Relaxed structures: amorphous W59Zr26N15

A learned potential made each cell by melting and quenching, and DFT then relaxed it at 0 K.

A cell of the glass, with its volume free (N14W57Zr25), relaxed in r2SCAN:
96
Lattice="11.6648 0 0 0 11.6648 0 0 0 11.6648" pbc="T T T"
Zr 9.236 3.517 0.209
W 7.216 0.817 0.267
Zr 7.907 9.386 0.367
Zr 2.597 11.207 0.433
N 9.591 7.88 0.512
Zr 10.998 9.591 0.642
W 5.489 10.597 0.971
W 3.825 8.389 1.192
Zr 0.23 1.78 1.296
W 5.894 6.865 1.4
W 4.625 1.314 1.586
Zr 11.057 6.509 1.624
W 3.021 3.348 1.691
W 2.562 6.047 1.805
Zr 9.444 0.521 1.997
W 7.902 5.029 2.156
W 7.142 2.441 2.338
W 8.619 7.673 2.455
W 1.426 8.434 2.491
W 0.483 4.135 2.641
W 5.159 4.582 2.613
W 6.708 11.518 3.073
W 6.306 8.931 3.198
W 9.728 3.086 3.261
Zr 3.624 10.248 3.271
W 0.334 10.647 3.567
Zr 2.18 1.333 3.709
W 8.958 10.164 3.707
W 3.882 7.138 3.88
W 6.634 6.409 4.029
W 10.861 8.289 3.979
W 2.794 4.413 4.148
W 9.737 5.626 4.247
W 0.948 6.328 4.269
Zr 5.005 2.189 4.38
W 7.384 3.95 4.569
N 2.13 10.992 4.761
W 7.958 1.393 4.94
W 0.356 3.003 4.924
W 10.534 0.746 5.067
W 8.247 8.105 5.19
N 6.063 0.505 5.271
W 5.043 4.85 5.584
Zr 1.861 8.882 5.568
Zr 4.089 11.347 5.79
W 5.304 7.922 6.041
W 9.681 3.49 6.143
Zr 7.148 10.467 6.17
W 2.871 2.916 6.379
W 2.966 6.215 6.41
Zr 10.339 9.727 6.413
W 1.14 11.621 6.411
W 0.476 5.003 6.465
W 7.615 5.88 6.567
W 10.093 6.711 6.632
W 7.289 3.364 7.196
W 0.371 2.234 7.345
W 6.063 1.074 7.445
N 3.881 4.464 7.378
N 0.68 9.877 7.404
W 9.271 1.237 7.553
W 5.312 5.827 8.149
Zr 0.684 7.526 8.066
W 5.009 10.241 8.062
W 3.23 1.059 8.169
N 10.084 8.109 8.204
W 3.791 7.87 8.343
Zr 7.766 8.116 8.283
N 10.855 0.745 8.738
W 4.941 3.138 8.754
Zr 2.247 4.717 8.86
Zr 10.493 4.166 8.999
Zr 2.08 10.133 9.133
Zr 10.553 10.275 9.258
Zr 7.458 10.97 9.489
W 7.507 2.134 9.59
W 7.238 4.774 9.611
N 0.484 5.829 9.679
Zr 0.865 1.496 9.91
N 2.835 0.524 10.152
N 9.124 5.21 10.211
Zr 10.401 7.137 10.19
N 0.24 8.863 10.24
W 5.038 0.71 10.287
W 4.835 9.385 10.427
W 9.77 1.103 10.535
W 5.882 7.008 10.456
W 3.316 2.569 10.916
N 11.092 2.787 10.907
Zr 1.804 7.469 10.914
W 4.063 5.213 11.125
N 2.923 9.313 11.056
Zr 0.857 4.415 11.446
N 9.147 11.057 11.357
W 5.938 3.399 11.641
W 8.216 6.381 11.657

A cell of the glass, with its volume free (N16W61Zr27), relaxed in r2SCAN:
104
Lattice="11.9786 0 0 0 11.9786 0 0 0 11.9786" pbc="T T T"
Zr 4.094 1.348 0.031
W 3.384 4.37 0.15
W 5.966 3.201 0.242
W 1.341 11.426 0.166
W 8.615 1.873 0.265
W 7.928 7.249 0.844
N 2.565 9.782 0.845
W 1.48 1.955 0.911
Zr 2.987 7.34 0.904
N 5.126 11.496 1.043
W 9.018 11.368 1.09
W 10.973 2.659 1.323
W 10.361 5.634 1.316
W 9.938 8.711 1.547
W 1.221 4.562 1.721
N 8.173 5.498 1.654
Zr 5.689 5.54 1.755
W 0.824 9.228 1.77
Zr 6.414 9.492 1.792
W 8.414 3.637 2.206
W 11.427 11.4 2.216
Zr 6.511 0.883 2.428
Zr 3.428 11.314 2.421
Zr 3.751 3.054 2.746
N 4.132 7.22 2.702
W 0.002 6.874 2.914
W 9.745 1.358 3.156
W 11.151 4.021 3.535
W 2.848 5.733 3.596
W 8.478 10.523 3.577
N 7.958 2.285 3.693
N 4.781 4.82 3.668
Zr 8.847 6.359 3.689
N 0.845 5.231 3.937
N 6.917 8.99 3.86
Zr 1.332 1.339 4.074
W 6.393 3.59 4.114
Zr 2.894 8.443 4.116
W 10.604 9.085 4.108
Zr 5.522 6.906 4.366
W 0.911 10.277 4.461
W 5.709 10.621 4.456
N 10.676 7.102 4.575
W 4.744 1.317 4.803
W 8.967 3.719 4.935
N 3.16 2.702 4.976
W 10.639 11.676 4.991
Zr 7.837 0.939 5.366
W 3.235 11.071 5.41
W 11.016 2.16 5.707
Zr 1.472 4.035 5.66
W 4.478 4.253 5.684
W 7.208 8.409 5.804
Zr 0.441 6.794 5.88
W 7.448 5.345 6.325
N 1.008 2.075 6.422
W 3.266 6.585 6.437
W 9.722 7.619 6.358
W 4.641 8.967 6.477
W 8.632 10.357 6.567
W 11.231 9.733 6.775
W 5.57 11.727 6.793
Zr 0.961 11.945 6.905
Zr 3.208 1.841 7.137
W 6.129 2.702 7.177
W 1.812 8.942 7.197
N 0.392 4.842 7.301
W 8.849 2.932 7.417
W 5.678 6.706 7.659
W 10.181 0.471 7.757
Zr 10.429 5.323 8.028
W 3.422 10.773 8.291
W 7.698 0.391 8.351
Zr 0.22 2.714 8.382
N 3.748 6.079 8.426
W 8.096 7.511 8.413
Zr 1.566 5.782 8.84
Zr 6.323 9.776 8.844
W 3.775 8.082 8.93
W 11.651 8.051 8.88
W 7.52 4.941 9.018
W 9.571 9.66 8.984
W 5.001 0.717 9.193
Zr 4.532 4.225 9.258
W 0.003 11.001 9.304
W 9.524 2.75 9.85
W 2.229 0.512 9.879
W 6.904 2.474 9.856
N 11.568 6.205 9.887
W 2.084 3.036 10.439
W 9.246 11.914 10.411
Zr 9.583 6.877 10.65
Zr 1.725 9.072 10.566
Zr 5.906 7.332 10.864
N 3.746 8.025 10.94
W 11.498 1.11 11.081
Zr 11.653 4.361 11.064
N 6.239 9.615 11.084
W 8.208 9.339 11.275
Zr 4.195 10.187 11.367
Zr 6.631 11.813 11.448
W 11.045 9.884 11.466
W 8.061 4.55 11.622
W 0.066 7.183 11.91

A cell of the glass, with its volume free (N14W57Zr25), relaxed in r2SCAN:
96
Lattice="11.7024 0 0 0 11.7024 0 0 0 11.7024" pbc="T T T"
N 1.628 8.54 0.138
W 3.613 9.251 0.068
W 9.464 10.139 0.119
N 1.384 1.088 0.227
Zr 0.62 10.761 0.208
N 3.333 4.355 0.307
Zr 11.241 7.502 0.264
Zr 7.364 1.122 0.446
W 4.617 2.694 0.666
W 8.351 5.506 0.747
W 4.873 11.368 0.825
W 8.001 8.107 1.074
Zr 4.979 5.698 1.217
W 2.85 0.995 1.674
W 11.276 4.627 1.655
W 0.185 1.983 1.846
W 5.262 8.464 1.919
W 6.68 4.007 2.14
W 2.088 8.383 2.193
W 9.862 11.652 2.225
Zr 2.413 4.45 2.303
W 7.052 10.662 2.471
W 11.114 9.041 2.576
N 7.973 0.872 2.674
W 9.684 6.738 2.672
Zr 9.071 2.829 2.887
W 1.09 11.281 3.092
Zr 5.794 1.483 3.265
W 6.772 6.565 3.308
W 0.813 6.565 3.613
W 8.669 9.075 3.562
Zr 4.029 10.503 3.629
W 3.775 7.177 3.834
W 4.718 4.341 3.939
W 0.214 3.837 4.051
Zr 2.694 2.078 4.323
N 6.118 11.101 4.327
W 11.168 1.373 4.379
W 1.581 9.259 4.605
W 9.927 5.275 4.668
W 6.281 8.94 4.727
W 10.683 10.571 4.71
Zr 8.173 0.383 4.987
W 10.856 7.826 5.189
Zr 7.177 4.15 5.346
W 2.528 5.096 5.282
W 8.232 7.106 5.529
W 1.294 0.059 5.787
W 9.852 2.993 5.912
W 5.354 6.356 5.851
W 5.397 2.155 6.023
W 4.153 8.58 6.266
W 0.831 2.649 6.479
W 1.634 7.467 6.457
W 8.953 9.533 6.474
Zr 5.493 11.172 6.514
W 0.125 5.257 6.705
N 7.234 6.033 6.872
W 4.268 4.079 7.022
W 0.103 9.712 7.002
W 10.268 0.565 7.065
W 3.263 1.367 7.286
W 9.173 5.192 7.441
W 2.677 10.38 7.403
W 6.726 7.994 7.737
Zr 8.108 2.496 8.196
N 0.932 6.736 8.241
Zr 10.297 7.616 8.244
W 6.357 5.068 8.402
Zr 3.496 6.495 8.399
N 4.133 11.623 8.465
W 0.615 0.597 8.621
W 10.985 2.975 8.589
W 2.225 3.345 8.555
Zr 7.771 10.735 8.736
W 10.549 10.372 9.124
Zr 5.417 1.841 9.229
Zr 4.591 9.641 9.192
N 6.647 8.975 9.515
Zr 1.36 8.628 9.574
Zr 0.059 5.442 9.727
W 8.634 5.677 9.912
W 9.665 0.801 10.131
W 4.193 4.304 10.092
N 3.6 7.894 10.068
N 7.752 2.259 10.311
Zr 3.014 0.515 10.392
Zr 5.88 7.114 10.509
N 10.957 9.168 10.618
N 8.017 11.259 10.784
W 6.817 3.974 10.876
N 5.211 1.063 11.168
Zr 1.515 3.133 11.277
Zr 9.727 3.259 11.27
W 6.679 9.814 11.403
Zr 2.591 6.435 11.477

A cell of the glass, with its volume free (N16W61Zr27), relaxed in r2SCAN:
104
Lattice="11.9754 0 0 0 11.9754 0 0 0 11.9754" pbc="T T T"
Zr 9.665 9.918 0.117
W 8.906 4.657 0.296
W 1.262 2.942 0.85
W 11.388 5.237 0.945
W 5.834 0.782 1.014
W 6.101 4.121 1.002
W 4.879 7.089 1.016
N 8.472 8.291 1.008
Zr 8.836 0.31 1.175
W 11.919 0.261 1.259
W 3.034 0.253 1.392
W 1.586 7.225 1.525
W 0.632 9.779 1.48
W 3.471 4.564 1.635
W 7.319 6.63 1.66
Zr 6.978 9.76 1.774
N 4.943 11.069 1.803
W 8.042 2.762 1.914
Zr 10.269 7.792 2.349
Zr 3.535 9.394 2.318
Zr 10.901 2.778 2.696
N 11.907 6.394 2.653
W 4.966 2.47 2.828
W 1.254 4.769 3.021
N 8.448 10.963 2.977
W 2.019 1.982 3.149
W 5.615 5.469 3.307
W 3.311 6.761 3.382
W 10.495 10.636 3.357
W 1.618 11.207 3.579
N 8.997 2.884 3.782
W 5.944 8.278 3.82
Zr 4.623 11.852 3.895
Zr 7.773 0.909 4.042
Zr 0.946 8.326 4.115
W 11.615 0.744 4.457
W 3.596 4.105 4.482
Zr 10.824 5.538 4.496
Zr 7.426 4.018 4.65
W 7.907 9.866 4.698
W 7.963 6.933 5.037
W 0.778 3.214 5.235
N 2.773 7.679 5.188
W 10.289 8.776 5.251
W 4.765 6.859 5.437
N 11.825 7.105 5.463
W 10 2.738 5.645
W 5.364 2.219 5.671
W 2.209 0.786 5.768
W 0.302 10.682 5.85
Zr 3.454 9.609 5.913
Zr 1.803 6.047 6.092
W 6.25 11.258 6.211
Zr 9.284 11.821 6.363
W 9.073 5.062 6.71
W 6.167 8.689 6.744
W 3.068 3.36 6.847
W 4.224 0.647 7.306
Zr 5.779 5.143 7.301
Zr 11.029 6.989 7.371
N 9.644 1.625 7.549
Zr 7.598 2.591 7.473
Zr 11.821 1.203 7.594
W 8.252 7.629 7.596
W 0.154 4.161 7.667
W 10.566 9.902 7.706
N 3.069 9.115 7.972
N 0.947 6.136 8.169
W 7.712 10.172 8.317
N 10.206 5.168 8.428
W 4.369 7.528 8.431
Zr 2.162 11.09 8.391
W 6.368 0.473 8.787
W 2.429 2.04 8.873
W 9.978 3.19 8.861
N 6.476 6.714 8.875
N 6.701 4.062 8.963
W 2.603 5.161 8.997
Zr 1.428 8.155 9.006
W 4.976 2.872 9.122
W 4.762 10.021 9.059
N 0.809 0.595 9.347
W 8.23 5.424 9.303
Zr 9.282 0.312 9.614
W 10.052 8.482 9.724
Zr 11.426 5.749 10.078
W 0.795 3.484 10.247
Zr 11.826 10.84 10.281
W 4.254 0.388 10.423
Zr 6.767 8.256 10.356
Zr 5.261 5.513 10.502
Zr 7.403 2.558 10.705
W 3.488 7.836 10.961
W 6.976 11.242 10.971
W 1.711 0.896 11.118
N 5.473 3.469 11.096
W 2.281 10.174 11.393
W 2.164 5.535 11.539
N 10.492 0.124 11.613
Zr 10.568 2.387 11.611
W 9.309 7.036 11.613
W 0.034 8.041 11.591
W 3.86 2.584 11.871
W 4.828 10.185 11.875

A cell of the glass, with its volume free (N14W57Zr25), relaxed in r2SCAN:
96
Lattice="11.6654 0 0 0 11.6654 0 0 0 11.6654" pbc="T T T"
W 0.629 1.655 0.254
W 8.171 5.923 0.305
Zr 5.681 7.849 0.314
Zr 6.245 1.436 0.451
W 10.607 4.162 0.544
W 9.403 1.742 0.559
W 8.641 10.73 0.606
Zr 0.933 6.701 0.736
Zr 5.472 4.499 0.769
W 10.343 8.737 0.913
Zr 1.224 10.139 0.953
N 4.445 2.59 1.071
W 3.623 6.543 1.705
N 1.215 0.445 1.81
Zr 3.444 0.679 1.833
W 8.122 3.689 1.815
W 6.178 10.577 1.751
Zr 2.209 3.855 1.944
W 10.73 0.128 2.032
W 8.032 8.105 1.993
W 3.642 9.178 1.965
N 0.181 4.912 2.12
W 10.059 6.1 2.302
N 5.861 0.741 2.649
N 4.25 4.897 2.715
W 7.937 1.216 2.875
N 2.081 9.643 3.046
W 10.915 3.317 3.151
N 3 2.197 3.292
Zr 5.139 2.905 3.3
W 7.7 5.78 3.348
W 5.736 8.465 3.381
W 1.009 1.504 3.503
Zr 8.683 10.288 3.506
Zr 0.802 6.026 3.916
W 9.968 7.949 4.197
Zr 0.328 10.094 4.309
Zr 4.582 6.046 4.543
Zr 5.702 11.279 4.567
W 10.454 0.986 4.702
W 7.773 3.338 4.691
N 2.577 6.886 4.704
Zr 3.069 8.884 4.869
W 3.247 1.663 5.171
W 7.601 7.612 5.167
N 5.809 3.849 5.254
Zr 9.784 5.379 5.481
W 8.065 1.012 5.631
Zr 1.018 3.453 5.781
N 10.958 8.936 5.854
N 0.241 5.73 6.047
Zr 9.091 9.964 6.237
N 1.77 10.189 6.177
W 1.075 0.606 6.351
W 5.666 2.058 6.45
W 3.979 4.155 6.397
W 5.518 8.801 6.433
W 2.069 6.27 6.567
W 9.95 2.837 6.688
Zr 6.848 5.114 6.742
N 8.552 6.554 7.008
Zr 3.749 11.062 7.008
W 0.066 10.098 7.511
Zr 10.561 7.518 7.579
Zr 6.869 11.068 7.67
W 9.945 0.565 7.891
W 3.251 1.953 7.897
Zr 11.483 4.732 8.042
Zr 4.451 6.604 8.044
W 2.287 8.754 7.953
W 7.708 2.478 8.082
W 7.512 7.991 8.086
W 2.588 4.31 8.592
W 0.758 2.027 8.799
W 8.778 5.315 8.857
W 5.396 3.736 9.047
W 4.777 9.335 9.133
W 9.31 9.97 9.125
W 5.364 0.882 9.34
W 1.42 6.637 9.352
Zr 2.147 11.242 9.746
W 10.184 2.759 9.769
W 6.468 6.088 9.942
W 8.188 0.698 9.991
N 4.717 7.354 10.078
W 0.153 8.86 10.117
W 10.598 6.177 10.498
W 6.866 10.144 10.543
W 7.782 3.459 10.648
W 1.043 4.135 10.645
W 8.685 8.024 10.587
W 10.968 11.529 10.555
W 2.885 8.389 10.79
Zr 3.414 2.422 10.866
W 3.554 5.704 10.869
W 4.39 10.706 11.42

A cell of the glass, with its volume free (N16W61Zr27), relaxed in r2SCAN:
104
Lattice="11.9719 0 0 0 11.9719 0 0 0 11.9719" pbc="T T T"
Zr 10.486 2.364 0.033
Zr 8.441 11.486 0.046
W 5.526 10.108 0.244
Zr 11.583 5.799 0.261
W 8.737 4.926 0.4
W 10.844 9.136 0.376
Zr 7.868 8.133 0.468
N 0.331 1.558 1.141
W 7.454 2.615 1.054
N 9.166 1.236 1.312
Zr 4.114 3.048 1.345
W 3.027 9.275 1.302
Zr 6.083 5.491 1.443
W 11.243 11.797 1.548
W 3.118 6.335 1.766
N 8.193 6.215 1.904
W 5.785 0.445 1.965
Zr 2.138 0.612 1.999
Zr 0.894 3.609 1.963
W 0.666 7.961 2.071
W 5.195 8.229 2.217
N 0.148 5.814 2.357
N 4.423 4.962 2.628
W 9.872 9.569 2.629
W 7.08 10.059 2.637
W 9.849 2.493 2.833
W 8.346 0.298 2.929
N 2.605 2.495 2.948
Zr 10.164 6.573 2.994
W 0.876 10.452 3.119
W 4.138 10.754 3.204
W 8.163 4.499 3.297
W 7.465 7.367 3.427
W 6.271 2.723 3.539
N 11.595 2.963 3.568
W 4.182 1.433 4.167
Zr 3.261 4.144 4.172
W 0.992 6.129 4.192
W 5.264 6.175 4.188
Zr 2.779 8.28 4.281
N 2.473 11.652 4.252
Zr 1.166 1.74 4.593
W 11.629 8.692 4.616
Zr 10.442 11.657 4.715
W 6.53 11.705 4.767
W 10.524 4.146 4.86
W 5.538 9.14 4.856
W 8.32 2.154 5.106
W 8.258 5.787 5.561
Zr 8.585 9.028 5.605
N 4.506 7.585 5.684
W 5.82 4.18 5.889
N 10.635 9.963 5.916
N 11.892 0.71 6.038
W 1.216 4.309 6.085
W 10.985 6.424 6.089
Zr 0.912 10.668 6.334
Zr 3.687 11.707 6.305
W 6.123 1.576 6.397
W 3.502 5.91 6.432
W 10.555 2.14 6.563
W 1.346 7.53 6.766
W 3.632 2.878 6.957
W 6.263 10.292 7.038
Zr 6.259 7.111 7.077
W 3.612 8.941 7.247
Zr 8.268 3.849 7.628
Zr 10.816 8.999 7.748
Zr 1.081 1.699 7.805
W 11.263 4.385 7.767
W 9.2 6.649 7.945
Zr 8.201 0.491 8.06
N 3.301 0.954 8.169
W 2.121 4.596 8.441
N 0.243 10.67 8.426
W 5.972 2.721 8.779
W 4.774 5.078 8.791
W 3.204 7.115 9.103
Zr 5.161 11.716 9.107
W 10.575 2.198 9.19
W 1.272 9.018 9.181
Zr 8.093 9.287 9.172
W 2.094 11.554 9.185
Zr 0.223 6.471 9.334
W 5.507 8.518 9.397
N 6.858 1.004 9.675
Zr 3.401 2.34 9.96
W 9.935 4.668 10.029
Zr 7.235 6.062 10.031
Zr 10.961 11.303 10.055
N 9.42 0.895 10.358
W 8.097 2.586 10.412
W 0.639 3.636 10.363
W 3.474 9.618 10.448
W 9.8 7.368 10.475
N 9.336 9.489 11.007
W 5.63 4.056 11.102
W 2.751 5.219 11.131
W 1.062 1.091 11.194
W 5.827 1.265 11.399
W 4.61 7.243 11.629
W 1.673 7.701 11.55
W 3.582 11.907 11.825
W 1.144 10.415 11.885
